Relaxed structures: Fm-3m Al(111) on Fm-3m Ir(111)

1 cell of Al(111) on 1 of Ir(111), with [1-10] along [10-1]; the film is strained by −3.6% and −3.6% in the plane and +2.9% along its normal. The learned potential PET-MAD placed the film on the substrate, for up to three pairs of terminations. DFT then relaxed up to 6 Å on each side of the interface, with the rest of the substrate held and the rest of the film rigid, and the same atoms of each slab alone.

The interface (Al6Ir6), relaxed in r2SCAN+rVV10:
12
Lattice="2.71 0 0 -1.355 2.347 0 0 0 38.4" pbc="T T F"
Ir 1.359 0.781 6.801
Ir 0.003 1.563 8.965
Ir 0 0 11.167
Ir 1.356 0.782 13.385
Ir 0 1.564 15.578
Ir 2.699 0.006 17.849
Al -0.014 1.572 19.864
Al 1.344 0.789 22.189
Al -1.33 2.332 24.554
Al 0.025 1.55 26.917
Al 1.381 0.762 29.277
Al -1.329 2.331 31.637

The strained slab of Fm-3m Al(111) alone (Al6), relaxed in r2SCAN+rVV10:
6
Lattice="2.71 0 0 -1.355 2.347 0 0 0 25.6" pbc="T T F"
Al -0.005 1.572 6.829
Al 1.343 0.793 9.249
Al 2.706 0.005 11.627
Al -0.004 1.57 13.99
Al 1.352 0.782 16.35
Al -0.003 0.004 18.71
